Relaxed structures: CsPbBr3

A uniaxial stress strained CsPbBr3 along [100]. Positive strain is tensile. The atoms and the rest of the lattice relaxed, so that the only stress is the imposed one.

CsPbBr3 (P4/mbm), -1% uniaxial strain along [100], relaxed in HSE06 (VASP):
{"group": "Pbam", "cell": {"a": 8.189, "b": 8.323, "c": 6.04}, "sites": [["Br", "2b", 0, 0, 0.5], ["Br", "4g", 0.1882, 0.6899, 0], ["Cs", "2d", 0, 0.5, 0.5], ["Pb", "2a", 0, 0, 0]]}

CsPbBr3 (P4/mbm), -1% uniaxial strain along [100], relaxed in PBEsol (GPAW):
{"group": "Pbam", "cell": {"a": 8.023, "b": 8.158, "c": 5.976}, "sites": [["Br", "2b", 0, 0, 0.5], ["Br", "4g", 0.1825, 0.6845, 0], ["Cs", "2d", 0, 0.5, 0.5], ["Pb", "2a", 0, 0, 0]]}

CsPbBr3 (P4/mbm), -1% uniaxial strain along [100], relaxed in r2SCAN (VASP):
{"group": "Pbam", "cell": {"a": 8.133, "b": 8.265, "c": 6.046}, "sites": [["Br", "2b", 0, 0, 0.5], ["Br", "4g", 0.186, 0.6878, 0], ["Cs", "2d", 0, 0.5, 0.5], ["Pb", "2a", 0, 0, 0]]}

CsPbBr3 (P4/mbm), -2% uniaxial strain along [100], relaxed in HSE06 (VASP):
{"group": "Pbam", "cell": {"a": 8.107, "b": 8.373, "c": 6.046}, "sites": [["Br", "2b", 0, 0, 0.5], ["Br", "4g", 0.1863, 0.6898, 0], ["Cs", "2d", 0, 0.5, 0.5], ["Pb", "2a", 0, 0, 0]]}

CsPbBr3 (P4/mbm), -2% uniaxial strain along [100], relaxed in PBEsol (GPAW):
{"group": "Pbam", "cell": {"a": 7.942, "b": 8.213, "c": 5.982}, "sites": [["Br", "2b", 0, 0, 0.5], ["Br", "4g", 0.1806, 0.6848, 0], ["Cs", "2d", 0, 0.5, 0.5], ["Pb", "2a", 0, 0, 0]]}

CsPbBr3 (P4/mbm), -2% uniaxial strain along [100], relaxed in r2SCAN (VASP):
{"group": "Pbam", "cell": {"a": 8.051, "b": 8.315, "c": 6.053}, "sites": [["Br", "2b", 0, 0, 0.5], ["Br", "4g", 0.184, 0.6877, 0], ["Cs", "2d", 0, 0.5, 0.5], ["Pb", "2a", 0, 0, 0]]}

CsPbBr3 (P4/mbm), -3% uniaxial strain along [100], relaxed in HSE06 (VASP):
{"group": "Pbam", "cell": {"a": 8.024, "b": 8.418, "c": 6.054}, "sites": [["Br", "2b", 0, 0, 0.5], ["Br", "4g", 0.1842, 0.6896, 0], ["Cs", "2d", 0, 0.5, 0.5], ["Pb", "2a", 0, 0, 0]]}

CsPbBr3 (P4/mbm), -3% uniaxial strain along [100], relaxed in PBEsol (GPAW):
{"group": "Pbam", "cell": {"a": 7.861, "b": 8.267, "c": 5.987}, "sites": [["Br", "2b", 0, 0, 0.5], ["Br", "4g", 0.1785, 0.6849, 0], ["Cs", "2d", 0, 0.5, 0.5], ["Pb", "2a", 0, 0, 0]]}

CsPbBr3 (P4/mbm), -3% uniaxial strain along [100], relaxed in r2SCAN (VASP):
{"group": "Pbam", "cell": {"a": 7.969, "b": 8.366, "c": 6.059}, "sites": [["Br", "2b", 0, 0, 0.5], ["Br", "4g", 0.182, 0.6877, 0], ["Cs", "2d", 0, 0.5, 0.5], ["Pb", "2a", 0, 0, 0]]}

CsPbBr3 (P4/mbm), -3% uniaxial strain along [100], other dimensions held, relaxed in HSE06 (VASP):
{"group": "Pbam", "cell": {"a": 8.024, "b": 8.272, "c": 6.034}, "sites": [["Br", "2b", 0, 0, 0.5], ["Br", "4g", 0.182, 0.6858, 0], ["Cs", "2d", 0, 0.5, 0.5], ["Pb", "2a", 0, 0, 0]]}

CsPbBr3 (P4/mbm), -3% uniaxial strain along [100], other dimensions held, relaxed in PBEsol (GPAW):
{"group": "Pbam", "cell": {"a": 7.861, "b": 8.104, "c": 5.971}, "sites": [["Br", "2b", 0, 0, 0.5], ["Br", "4g", 0.1764, 0.6805, 0], ["Cs", "2d", 0, 0.5, 0.5], ["Pb", "2a", 0, 0, 0]]}

CsPbBr3 (P4/mbm), -3% uniaxial strain along [100], other dimensions held, relaxed in r2SCAN (VASP):
{"group": "Pbam", "cell": {"a": 7.969, "b": 8.216, "c": 6.039}, "sites": [["Br", "2b", 0, 0, 0.5], ["Br", "4g", 0.18, 0.6839, 0], ["Cs", "2d", 0, 0.5, 0.5], ["Pb", "2a", 0, 0, 0]]}
